Relaxed structures from a DFT study of Al on Hf's site in a stack of amorphous HfO2 between Ti3AlC(001) electrodes

They can include metastable forms and reference structures, such as a clean host or a free molecule. Learned potentials proposed many of the starting structures, and made any amorphous part.

A periodic cell (Al25C16Hf62O126Ti56, net moment 0.7 μB), relaxed in r2SCAN:
285
Lattice="11.7866 0 0 0 11.7866 0 0.6227 -0.4848 26.7096" pbc="T T T"
Al 10.184 2.463 0.028
Ti 1.808 8.132 -0.001
Al 7.422 11.084 0.011
Al 4.379 2.136 0.075
Al 1.627 10.864 0.071
Al 7.398 5.147 0.233
Al 4.537 7.994 0.166
Ti 0.054 6.673 1.806
Ti 8.935 9.603 1.771
Ti 8.924 0.816 1.92
Ti 0.05 3.71 1.921
Ti 2.971 3.681 1.864
C 10.362 5.195 1.941
Ti 8.965 6.714 1.942
Ti 5.935 0.717 1.953
C 1.53 2.2 1.989
C 4.476 5.136 2.03
Ti 2.964 6.558 2.017
C 7.456 8.117 1.961
Ti 0.088 9.604 1.988
Ti 5.984 9.58 1.998
C 4.469 11.017 1.993
C 10.377 11.075 1.983
Ti 2.981 0.687 2.062
C 7.4 2.223 2.054
Ti 5.908 3.641 2.148
Ti 8.873 3.725 2.118
C 1.541 8.095 2.067
Ti 0.069 0.735 2.189
Ti 5.975 6.619 2.194
Ti 3.059 9.507 2.199
Ti 10.517 5.239 4.039
Al 10.387 8.136 4.037
Ti 7.519 8.271 4.045
Ti 7.402 2.075 4.124
Al 4.464 2.178 4.109
Al 10.357 2.24 4.092
Ti 1.573 2.341 4.073
Al 1.516 5.136 4.085
Ti 4.329 5.058 4.111
Al 7.454 5.141 4.083
Ti 1.452 7.947 4.11
Al 4.497 8.081 4.096
Al 1.528 11.05 4.108
Ti 10.228 11.034 4.071
Ti 4.614 11.088 4.107
Al 7.43 11.069 4.082
Ti 5.956 6.622 5.971
Ti 8.906 6.657 6.013
Ti 3.047 9.541 6.04
Ti 3.004 0.736 6.133
Ti 11.764 0.82 6.127
C 1.526 2.215 6.112
Ti 5.946 3.659 6.127
Ti 8.944 3.651 6.118
C 10.377 5.188 6.094
C 7.416 8.105 6.115
Ti 11.837 9.597 6.08
C 10.354 11.072 6.146
C 7.41 2.211 6.199
C 4.487 5.138 6.205
Ti 2.989 6.578 6.19
C 1.542 8.114 6.179
C 4.467 11.032 6.212
Ti 5.932 0.73 6.321
Ti 3.063 3.617 6.334
Ti 11.882 3.738 6.291
Ti 11.882 6.624 6.311
Ti 5.976 9.605 6.259
Ti 8.826 9.638 6.271
Ti 8.854 0.732 6.355
Al 7.441 5.21 7.932
Al 10.325 8.141 7.931
Al 1.495 11.095 7.945
Al 4.557 7.946 8
Al 1.665 5.165 8.091
Al 4.427 2.036 8.21
Ti 1.518 2.115 8.165
Al 10.354 2.309 8.187
Ti 10.172 5.258 8.15
Ti 7.415 7.911 8.193
Ti 1.748 8.476 8.2
Al 7.353 11.102 8.238
Ti 7.394 2.438 8.274
Ti 4.83 5.07 8.304
Ti 4.209 10.948 8.331
Ti 10.415 10.966 8.266
O 4.081 1.091 9.922
O 1.615 5.361 9.913
Hf 11.841 6.991 9.94
O 10.5 2.638 10.045
O 10.671 5.312 10.023
O 6.712 11.18 9.95
O 1.241 2.271 10.118
O 10.229 11.211 10.082
Hf 3.364 6.597 10.219
O 4.181 10.057 10.165
O 7.345 2.39 10.282
O 7.45 8.013 10.293
O 4.678 4.951 10.619
O 1.808 8.079 10.571
Hf 0.268 4.019 10.825
Hf 6.518 6.088 10.785
O 1.386 -0.169 10.893
Hf 11.306 0.808 10.919
Hf 5.957 1.009 10.984
Hf 5.942 9.524 11.042
O 5.01 7.518 11.196
O 10.459 7.841 11.195
Hf 2.461 9.964 11.175
Al 8.876 8.55 11.269
Hf 2.689 1.568 11.449
O 8.29 5.24 11.407
Hf 8.723 3.159 11.621
O 0.346 6.016 11.928
O 9.654 1.45 12.013
O 8.165 9.998 11.972
O 4.524 2.413 12.094
O 2.118 3.625 12.135
O 5.393 11.155 12.156
O 10.621 4.017 12.36
Hf 10.041 6.065 12.467
O 7.179 1.003 12.62
O 0.869 1.571 12.645
O 3.062 6.321 12.615
O 2.976 -0.102 12.73
Hf 4.086 4.305 12.652
O 8.558 7.531 12.729
O 11.031 11.383 12.669
O 3.603 9.131 12.777
O 1.072 9.498 12.812
Hf 9.02 -0.19 12.967
O 5.736 5.617 12.995
Hf 1.206 7.501 13.03
O 6.143 8.763 12.961
O 7.575 3.447 13.244
Hf 4.642 7.502 13.48
Hf 1.04 11.435 13.572
O 11.193 7.054 13.986
Hf 4.581 10.783 13.971
Hf 1.074 3.069 14.076
Hf 7.8 8.763 14.089
O 9.53 9.939 14.249
O 9.144 5.49 14.377
Hf 6.808 1.831 14.453
O 2.998 3.973 14.502
O 8.708 0.951 14.615
Hf 7.047 4.975 14.598
O 6.789 10.61 14.61
O 4.857 0.932 14.731
O 5.469 3.47 14.731
O 11.246 2.302 14.785
O 2.018 7.575 14.847
O 2.077 1.537 15.048
O 6.83 7.177 14.966
O 4.642 8.941 15.178
O 2.709 10.705 15.197
O 0.731 4.927 15.261
O 4.308 6.482 15.34
O 11.984 11.107 15.375
O 7.992 3.198 15.73
Hf 10.671 5.883 15.661
Hf 3.862 2.504 15.771
Hf 2.567 5.66 15.922
Hf 10.573 9.794 15.94
Hf 9.813 1.955 16.011
Hf 2.817 8.889 16.15
O 8.555 8.967 16.317
O 6.79 0.936 16.483
Hf 7.547 10.864 16.467
O 9.559 -0.289 16.561
O 10.27 3.986 16.612
O 11.108 7.838 16.634
O 6.625 5.209 16.651
Hf 5.754 7.505 16.712
Hf 1.667 0.083 16.829
O 3.489 4.289 17.005
O 9.185 6.257 17.04
O 6.158 9.66 17.263
O 1.366 9.815 17.311
O 11.52 1.045 17.375
Hf 8.421 4.404 17.404
O 2.002 7.075 17.386
O 2.243 2.06 17.451
O 4.929 2.36 17.61
O 3.65 -0.193 17.672
O 3.963 8.676 17.866
O 8.963 1.925 18
O 4.715 6.355 17.974
Hf 9.094 7.985 18.123
O 10.418 9.75 18.133
O 7.112 7.385 18.285
Hf 6.893 1.501 18.392
Hf 5.032 4.394 18.411
Hf 0.456 8.344 18.41
O 7.866 11.43 18.518
Hf 9.915 0.029 18.602
Hf 0.557 2.448 18.71
O 6.999 3.529 18.707
Hf 4.928 10.33 18.735
O 1.64 0.293 19.145
Hf 3.511 1.463 19.062
O 11.814 4.315 19.093
O 8.945 4.958 19.305
Hf 3.307 7.103 19.296
O 10.7 7.243 19.378
O 5.429 0.492 19.504
O 10.867 1.572 19.824
O 3.518 5.176 19.803
O 1.454 7.436 19.915
O 2.034 2.742 20.008
O 8.49 8.563 19.989
O 4.795 2.979 20.1
O 6.079 5.349 20.125
O 12.236 9.697 20.062
Hf 10.666 5.336 20.242
O 6.195 9.584 20.196
Hf 6.731 7.385 20.308
O 3.564 9.977 20.284
O 9.38 -0.367 20.65
O 7.654 1.922 20.736
Hf 7.651 4.094 20.678
O 4.682 7.619 20.697
Hf 1.84 10.982 20.941
O 3.441 0.88 21.127
Hf 9.624 1.538 21.341
O 9.666 3.687 21.436
O 8.07 6.124 21.425
Hf 8.027 10.016 21.358
Hf 11.615 8.348 21.502
Hf 5.354 1.522 21.591
Hf 4.523 4.791 21.556
O 0.825 0.748 21.812
O 11.298 6.233 21.915
Hf 4.818 9.466 21.941
Hf 1.905 2.45 21.985
O 6.171 11.322 22.073
O 6.268 3.492 22.212
O 6.867 8.405 22.269
O 9.809 8.883 22.264
O 3.726 3.142 22.5
O 0.571 3.846 22.598
O 3.05 5.652 22.626
O 1.362 7.713 22.566
O 0.635 10.106 22.603
O 5.667 6.046 22.832
O 3.186 10.562 22.766
O 10.509 1.673 23.096
Hf 7.517 6.615 23.304
O 8.352 10.705 23.277
Hf 1.117 5.826 23.405
O 4.015 8.266 23.362
Hf 10.405 3.822 23.559
O 5.117 1.347 23.661
O 8.408 4.641 23.656
Hf 12.075 0.224 23.773
O 2.163 1.53 23.893
Hf 2.056 9.019 23.93
Hf 6.877 -0.083 24.182
Hf 6.839 3.523 24.282
Hf 4.155 6.446 24.293
Hf 9.671 9.28 24.286
Hf 3.644 -0.026 24.593
O 7.709 1.76 24.59
O 4.982 4.447 24.641
O 11.287 5.32 24.581
O 5.292 10.533 24.572
Hf 3.552 2.989 24.714
O 8.443 7.69 24.684
O 11.385 8.279 24.738
O 10.678 10.946 24.678
O 2.19 7.085 24.805
O 2.226 4.526 24.85
O 1.719 10.896 24.909
O 10.324 3.097 25.363
O 11.948 1.046 25.67
Ti 10.916 4.7 26.534
Al 11.224 7.795 26.516
Ti 7.89 7.493 26.586
Ti 5.134 10.281 26.605
Ti 11.126 11.007 26.646
Ti 1.822 1.528 26.656
Ti 7.941 1.822 26.684
Al 2.092 4.617 26.693
Ti 5.384 4.712 26.67

A periodic cell (Al25C16Hf62O126Ti56, net moment 0.8 μB), relaxed in r2SCAN:
285
Lattice="11.7866 0 0 0 11.7866 0 0.6227 -0.4848 26.7096" pbc="T T T"
Al 10.18 2.448 0.026
Ti 1.797 8.123 0.002
Al 7.423 11.08 0.018
Al 4.371 2.124 0.077
Al 1.625 10.859 0.069
Al 7.392 5.14 0.232
Al 4.531 7.988 0.175
Ti 0.048 6.661 1.81
Ti 8.929 9.594 1.777
Ti 8.916 0.807 1.929
Ti 2.969 3.672 1.871
Ti 11.83 3.701 1.923
C 10.355 5.184 1.943
Ti 8.958 6.703 1.942
Ti 5.927 0.71 1.959
C 1.522 2.191 1.987
C 4.469 5.126 2.043
Ti 2.961 6.55 2.027
C 7.449 8.107 1.965
Ti 0.082 9.595 1.987
Ti 5.978 9.574 2.003
C 4.462 11.009 1.997
C 10.37 11.064 1.992
Ti 2.973 0.678 2.062
C 7.393 2.214 2.06
Ti 5.901 3.632 2.146
Ti 8.864 3.716 2.116
C 1.534 8.085 2.072
Ti 0.059 0.729 2.203
Ti 5.97 6.609 2.2
Ti 3.053 9.499 2.199
Ti 10.502 5.225 4.043
Al 10.378 8.122 4.042
Ti 7.511 8.258 4.048
Ti 7.39 2.071 4.132
Al 4.458 2.172 4.117
Al 10.342 2.234 4.094
Ti 1.569 2.333 4.066
Ti 4.327 5.045 4.127
Al 1.507 5.126 4.091
Al 7.441 5.123 4.095
Ti 1.44 7.937 4.116
Al 4.485 8.072 4.103
Al 1.521 11.03 4.104
Ti 10.217 11.016 4.08
Ti 4.601 11.08 4.111
Al 7.42 11.062 4.089
Ti 5.942 6.615 5.98
Ti 8.891 6.639 6.017
Ti 3.028 9.532 6.044
Ti 2.984 0.717 6.134
Ti 11.769 0.799 6.072
C 1.519 2.206 6.1
Ti 8.938 3.63 6.145
C 10.365 5.167 6.101
C 7.4 8.102 6.115
Ti 11.822 9.575 6.083
C 7.401 2.198 6.206
Ti 5.936 3.654 6.173
C 4.478 5.133 6.231
Ti 2.971 6.564 6.2
C 1.528 8.098 6.19
C 4.452 11.022 6.216
C 10.35 11.069 6.158
Ti 5.915 0.723 6.331
Ti 3.051 3.612 6.344
Ti 11.868 3.714 6.301
Ti 11.869 6.605 6.323
Ti 5.961 9.599 6.256
Ti 8.827 9.624 6.276
Ti 8.848 0.715 6.364
Al 10.297 8.083 7.945
Al 7.437 5.223 7.955
Al 4.529 7.959 8.002
Al 1.459 11.084 7.966
Al 1.648 5.171 8.128
Al 4.409 2.029 8.208
Ti 1.518 2.106 8.154
Al 10.381 2.23 8.224
Ti 10.167 5.219 8.157
Ti 7.411 7.903 8.201
Ti 1.716 8.461 8.215
Al 7.316 11.109 8.238
Ti 7.395 2.422 8.283
Ti 4.811 5.094 8.34
Ti 10.386 10.846 8.258
Ti 4.18 10.939 8.342
O 4.069 1.098 9.911
O 1.595 5.385 9.944
O 10.656 5.263 10.028
Hf 11.769 6.98 9.994
O 6.754 11.215 9.977
O 1.4 2.386 10.053
O 10.626 2.509 10.074
Hf 3.364 6.654 10.246
O 7.519 8.188 10.213
O 4.194 10.081 10.193
O 10.163 10.639 10.215
O 7.279 2.433 10.26
O 4.686 5.01 10.591
O 1.749 8.094 10.563
Al 9.221 9.092 10.633
Hf 11.153 0.562 10.832
O 1.313 -0.173 10.912
Hf 12.021 3.962 10.859
Hf 5.918 1.052 10.979
Hf 6.747 6.284 10.977
Hf 5.991 9.563 11.054
O 5.069 7.569 11.238
Hf 2.436 9.972 11.16
O 8.291 4.994 11.283
O 10.325 7.822 11.259
Hf 2.645 1.605 11.437
O 9.383 1.11 11.663
Hf 8.616 2.982 11.753
O 12.034 5.994 11.956
O 8.217 9.873 11.974
O 4.46 2.467 12.065
O 2.058 3.679 12.152
O 5.418 11.223 12.161
O 10.518 3.93 12.361
Hf 9.886 6.001 12.406
Hf 4.022 4.4 12.512
O 8.09 7.134 12.547
O 7.138 1.177 12.622
O 0.827 1.609 12.598
O 3.025 6.387 12.586
O 2.947 -0.104 12.703
O 10.954 11.441 12.736
O 3.555 9.158 12.767
O 1.014 9.523 12.791
O 5.664 5.643 13.047
Hf 1.084 7.521 13.04
O 6.081 8.914 13.02
Hf 8.922 11.521 13.059
O 7.529 3.525 13.329
Hf 4.621 7.568 13.487
Hf 1.002 11.473 13.558
Hf 7.883 8.649 13.856
Hf 4.506 10.823 13.917
O 11.06 7.085 13.959
Hf 1.098 3.09 14.072
O 9.637 9.75 14.17
O 9.102 5.505 14.397
O 8.803 1.136 14.513
Hf 6.808 1.878 14.526
O 3.026 4.017 14.493
O 7.167 10.676 14.47
Hf 7.007 5.043 14.621
O 4.873 0.921 14.736
O 11.301 2.327 14.828
O 1.934 7.602 14.835
O 5.507 3.469 14.881
O 6.787 7.246 14.947
O 2.101 1.549 15.005
O 0.722 4.962 15.225
O 4.643 9.051 15.157
O 2.681 10.719 15.176
O 4.242 6.626 15.389
O 11.983 11.112 15.369
Hf 10.665 5.905 15.644
Hf 3.87 2.533 15.765
O 7.992 3.202 15.81
Hf 2.553 5.667 15.912
Hf 10.589 9.756 15.903
Hf 9.837 1.989 16.022
Hf 2.832 8.878 16.123
O 8.607 8.961 16.354
Hf 7.573 10.795 16.434
O 9.557 -0.299 16.493
O 6.831 0.893 16.458
O 10.277 4.011 16.619
O 11.151 7.827 16.631
O 6.636 5.278 16.664
Hf 5.774 7.537 16.727
Hf 1.677 0.075 16.806
O 3.487 4.312 17.01
O 9.204 6.282 17.045
O 6.156 9.649 17.235
O 1.407 9.813 17.305
O 11.533 1.029 17.371
O 2.255 2.052 17.434
Hf 8.426 4.442 17.405
O 2.015 7.075 17.389
O 4.942 2.361 17.605
O 3.668 -0.197 17.668
O 3.98 8.674 17.854
O 8.989 1.891 18.012
O 4.752 6.363 17.999
Hf 9.123 7.997 18.137
O 10.458 9.753 18.125
O 7.137 7.406 18.296
Hf 6.927 1.486 18.356
Hf 5.043 4.397 18.415
Hf 0.485 8.349 18.401
O 7.889 11.404 18.497
Hf 9.928 0.009 18.572
Hf 0.574 2.427 18.709
O 7.016 3.523 18.701
Hf 4.938 10.331 18.724
Hf 3.532 1.46 19.048
O 1.661 0.294 19.143
O 11.826 4.294 19.098
O 8.958 4.965 19.313
Hf 3.327 7.104 19.292
O 10.732 7.248 19.391
O 5.456 0.494 19.49
O 10.891 1.549 19.821
O 3.531 5.176 19.808
O 1.476 7.445 19.918
O 2.055 2.737 20.002
O 8.513 8.559 20.008
O 4.807 2.981 20.103
O 6.095 5.342 20.132
O 0.472 9.699 20.063
Hf 10.686 5.329 20.238
O 6.21 9.578 20.186
Hf 6.746 7.381 20.305
O 3.584 9.975 20.275
O 9.39 11.41 20.638
O 7.665 1.915 20.741
Hf 7.665 4.082 20.675
O 4.698 7.615 20.705
Hf 1.859 10.981 20.931
O 3.466 0.877 21.119
Hf 9.64 1.525 21.326
O 9.681 3.677 21.432
O 8.081 6.119 21.43
Hf 8.039 10.017 21.353
Hf 11.633 8.339 21.487
Hf 5.379 1.516 21.576
Hf 4.535 4.785 21.556
O 0.845 0.74 21.814
O 11.318 6.219 21.915
Hf 4.838 9.457 21.933
Hf 1.922 2.443 21.977
O 6.186 11.31 22.067
O 6.28 3.487 22.215
O 6.875 8.401 22.269
O 9.833 8.875 22.267
O 3.735 3.142 22.507
O 0.588 3.833 22.601
O 3.06 5.647 22.632
O 1.368 7.707 22.571
O 0.656 10.101 22.606
O 5.676 6.037 22.846
O 3.209 10.556 22.761
O 10.521 1.655 23.088
Hf 7.527 6.609 23.3
O 8.365 10.699 23.278
Hf 1.121 5.819 23.406
O 4.032 8.26 23.365
Hf 10.417 3.804 23.554
O 5.132 1.334 23.65
O 8.42 4.632 23.658
Hf 12.088 0.211 23.77
O 2.173 1.525 23.897
Hf 2.084 9.017 23.916
Hf 6.886 -0.089 24.176
Hf 6.85 3.52 24.283
Hf 4.158 6.436 24.296
Hf 9.682 9.262 24.28
Hf 3.663 -0.026 24.588
O 7.712 1.755 24.595
O 11.294 5.303 24.581
O 5.303 10.525 24.575
Hf 3.553 2.987 24.715
O 4.991 4.438 24.651
O 8.438 7.688 24.689
O 10.697 10.923 24.678
O 2.199 7.086 24.805
O 11.369 8.247 24.753
O 2.235 4.528 24.858
O 1.744 10.888 24.908
O 10.331 3.082 25.36
O 11.95 1.025 25.675
Ti 10.914 4.685 26.533
Al 11.209 7.774 26.526
Ti 7.885 7.489 26.589
Ti 5.146 10.283 26.608
Ti 1.82 1.524 26.656
Ti 7.936 1.806 26.688
Al 2.094 4.611 26.7
Ti 5.376 4.711 26.68
Ti 11.111 10.992 26.65

A periodic cell (Al25C16Hf62O126Ti56, net moment 0.7 μB), relaxed in r2SCAN:
285
Lattice="11.7866 0 0 0 11.7866 0 0.6227 -0.4848 26.7096" pbc="T T T"
Al 10.19 2.452 0.032
Ti 1.803 8.127 0.007
Al 7.432 11.087 0.025
Al 4.376 2.123 0.082
Al 1.63 10.873 0.081
Al 7.4 5.145 0.237
Al 4.54 7.995 0.178
Ti 0.056 6.665 1.816
Ti 8.936 9.6 1.785
Ti 8.925 0.814 1.935
Ti 0.049 3.706 1.929
Ti 2.975 3.678 1.876
C 10.362 5.19 1.949
Ti 8.966 6.709 1.949
Ti 5.936 0.715 1.969
C 1.529 2.198 1.995
C 4.475 5.132 2.048
Ti 2.969 6.558 2.03
C 7.457 8.113 1.971
Ti 0.088 9.599 1.992
Ti 5.986 9.58 2.007
C 4.469 11.016 2.003
C 10.377 11.07 1.999
Ti 2.982 0.686 2.072
C 7.401 2.22 2.066
Ti 5.907 3.638 2.15
Ti 8.872 3.722 2.121
C 1.54 8.091 2.077
Ti 0.067 0.734 2.21
Ti 5.978 6.615 2.205
Ti 3.059 9.505 2.2
Ti 10.51 5.231 4.049
Al 10.386 8.128 4.048
Ti 7.398 2.077 4.138
Al 4.465 2.179 4.124
Al 10.35 2.241 4.1
Ti 1.576 2.341 4.073
Al 1.514 5.133 4.097
Ti 4.334 5.052 4.133
Al 7.449 5.129 4.101
Ti 1.448 7.943 4.122
Al 4.492 8.078 4.108
Ti 7.518 8.264 4.053
Al 1.529 11.035 4.111
Ti 10.224 11.023 4.087
Ti 4.609 11.084 4.117
Al 7.427 11.068 4.095
Ti 5.949 6.621 5.986
Ti 8.899 6.645 6.023
Ti 2.991 0.723 6.14
Ti 11.776 0.806 6.079
C 1.526 2.212 6.108
C 10.372 5.174 6.107
C 7.406 8.108 6.121
Ti 3.036 9.537 6.051
Ti 11.829 9.582 6.09
C 7.407 2.204 6.211
Ti 8.945 3.636 6.152
Ti 5.942 3.66 6.177
C 4.485 5.139 6.237
Ti 2.978 6.569 6.207
C 1.535 8.104 6.195
C 4.459 11.028 6.222
C 10.357 11.076 6.165
Ti 5.922 0.728 6.335
Ti 11.874 3.72 6.309
Ti 11.875 6.612 6.33
Ti 5.968 9.605 6.262
Ti 8.834 9.631 6.281
Ti 8.855 0.722 6.37
Ti 3.058 3.618 6.351
Al 7.443 5.229 7.962
Al 4.537 7.964 8.008
Al 10.306 8.093 7.952
Al 1.467 11.089 7.97
Al 1.653 5.176 8.134
Al 4.417 2.034 8.213
Ti 1.524 2.108 8.162
Al 10.384 2.239 8.23
Ti 10.173 5.227 8.163
Ti 7.422 7.91 8.206
Ti 1.724 8.467 8.22
Al 7.324 11.115 8.244
Ti 7.4 2.428 8.289
Ti 4.816 5.094 8.346
Ti 4.186 10.945 8.347
Ti 10.395 10.856 8.266
O 4.074 1.099 9.916
O 1.601 5.389 9.949
O 10.663 5.274 10.035
Hf 11.777 6.988 10.001
O 6.763 11.221 9.981
O 1.379 2.363 10.066
O 10.614 2.528 10.08
Hf 3.372 6.655 10.249
O 7.529 8.192 10.22
O 4.203 10.085 10.196
O 10.176 10.655 10.222
O 7.289 2.435 10.266
O 4.686 5.007 10.591
O 1.76 8.098 10.569
Al 9.236 9.103 10.635
Hf 11.174 0.579 10.838
O 1.326 -0.177 10.924
Hf 12.026 3.968 10.86
Hf 5.926 1.057 10.986
Hf 6.762 6.294 10.986
Hf 6 9.567 11.055
O 5.076 7.569 11.238
Hf 2.451 9.972 11.169
O 8.305 5.002 11.287
O 10.337 7.833 11.268
Hf 2.654 1.603 11.444
O 9.406 1.124 11.678
Hf 8.631 2.99 11.751
O 12.045 6.001 11.96
O 8.228 9.879 11.977
O 4.472 2.467 12.068
O 2.069 3.676 12.15
O 5.427 11.224 12.165
O 10.534 3.938 12.367
Hf 9.899 6.008 12.412
Hf 4.033 4.401 12.512
O 7.152 1.173 12.625
O 0.835 1.608 12.606
O 3.036 6.387 12.589
O 8.102 7.139 12.553
O 2.96 -0.098 12.712
O 10.967 11.44 12.739
O 3.568 9.161 12.774
O 1.027 9.523 12.8
O 5.678 5.644 13.044
Hf 1.095 7.523 13.047
O 6.09 8.909 13.018
Hf 8.935 11.526 13.059
O 7.545 3.525 13.332
Hf 4.63 7.567 13.49
Hf 1.014 11.472 13.562
Hf 7.889 8.655 13.86
Hf 4.527 10.824 13.926
O 11.071 7.091 13.966
Hf 1.106 3.092 14.075
O 9.637 9.763 14.181
O 9.114 5.508 14.401
O 8.807 1.125 14.526
Hf 6.819 1.879 14.528
O 3.035 4.018 14.494
O 7.147 10.672 14.479
Hf 7.018 5.042 14.624
O 4.883 0.926 14.74
O 11.307 2.33 14.829
O 1.951 7.603 14.839
O 5.517 3.473 14.881
O 2.11 1.552 15.012
O 6.8 7.247 14.95
O 0.732 4.965 15.227
O 4.654 9.047 15.162
O 2.694 10.722 15.182
O 4.259 6.619 15.389
O 11.994 11.113 15.374
Hf 10.675 5.906 15.649
Hf 3.88 2.537 15.767
O 8.004 3.203 15.812
Hf 2.565 5.669 15.913
Hf 10.598 9.76 15.911
Hf 9.848 1.989 16.027
Hf 2.842 8.882 16.128
O 8.617 8.964 16.361
Hf 7.583 10.799 16.437
O 9.569 -0.297 16.502
O 6.839 0.896 16.463
O 10.289 4.013 16.624
O 11.16 7.83 16.637
O 6.647 5.278 16.668
Hf 5.785 7.54 16.729
Hf 1.688 0.079 16.811
O 3.498 4.315 17.012
O 9.215 6.283 17.051
O 6.166 9.653 17.239
O 1.416 9.817 17.31
O 11.543 1.033 17.376
O 2.265 2.056 17.439
Hf 8.437 4.442 17.41
O 2.027 7.078 17.392
O 4.952 2.364 17.609
O 3.678 -0.193 17.673
O 3.99 8.677 17.858
O 8.999 1.895 18.017
O 4.763 6.366 18.001
Hf 9.133 7.999 18.142
O 10.468 9.755 18.131
O 7.146 7.409 18.299
Hf 6.937 1.489 18.361
Hf 5.054 4.4 18.417
Hf 0.495 8.352 18.405
O 7.898 11.408 18.502
Hf 9.937 0.011 18.578
Hf 0.584 2.43 18.714
O 7.026 3.525 18.706
Hf 4.949 10.334 18.729
O 1.671 0.298 19.148
Hf 3.542 1.464 19.053
O 11.835 4.297 19.103
O 8.967 4.968 19.318
Hf 3.338 7.107 19.294
O 10.743 7.252 19.398
O 5.466 0.498 19.495
O 10.901 1.551 19.827
O 3.541 5.179 19.81
O 1.488 7.448 19.921
O 2.065 2.741 20.007
O 8.523 8.561 20.013
O 4.817 2.984 20.108
O 6.105 5.345 20.136
O 0.482 9.702 20.068
Hf 10.695 5.332 20.243
O 6.22 9.581 20.19
Hf 6.756 7.383 20.309
O 3.594 9.978 20.279
O 9.399 -0.375 20.645
O 7.675 1.917 20.747
Hf 7.674 4.084 20.68
O 4.708 7.618 20.709
Hf 1.87 10.983 20.936
O 3.475 0.88 21.124
Hf 9.65 1.527 21.332
O 9.691 3.679 21.437
O 8.089 6.122 21.436
Hf 8.048 10.02 21.359
Hf 11.641 8.342 21.491
Hf 5.388 1.519 21.58
Hf 4.544 4.787 21.559
O 0.856 0.742 21.82
O 11.326 6.223 21.92
Hf 4.848 9.46 21.937
Hf 1.932 2.445 21.981
O 6.196 11.312 22.071
O 6.289 3.49 22.221
O 6.884 8.403 22.274
O 9.842 8.879 22.271
O 3.743 3.145 22.513
O 0.598 3.836 22.606
O 3.069 5.65 22.635
O 1.377 7.71 22.573
O 0.666 10.104 22.612
O 3.219 10.558 22.764
O 5.685 6.037 22.851
O 10.532 1.657 23.094
Hf 7.535 6.613 23.305
O 8.372 10.702 23.285
Hf 1.13 5.822 23.41
O 4.041 8.261 23.369
Hf 10.427 3.807 23.559
O 5.139 1.334 23.653
O 8.432 4.636 23.662
Hf 12.1 0.213 23.777
O 2.182 1.527 23.904
Hf 2.095 9.019 23.916
Hf 6.893 -0.085 24.181
Hf 6.861 3.528 24.288
Hf 4.165 6.437 24.3
Hf 9.692 9.266 24.285
Hf 3.675 -0.02 24.594
O 7.717 1.76 24.6
O 11.304 5.305 24.586
O 5.311 10.525 24.578
Hf 3.559 2.993 24.721
O 5 4.438 24.659
O 8.442 7.697 24.693
O 10.707 10.926 24.684
O 2.206 7.09 24.808
O 11.376 8.248 24.757
O 2.246 4.536 24.864
O 1.758 10.886 24.915
O 10.34 3.084 25.365
O 11.96 1.027 25.682
Ti 10.92 4.689 26.539
Al 11.217 7.778 26.531
Ti 7.892 7.492 26.595
Ti 5.163 10.297 26.615
Ti 1.829 1.529 26.664
Ti 7.944 1.811 26.693
Al 2.1 4.617 26.706
Ti 5.385 4.72 26.686
Ti 11.118 10.996 26.657
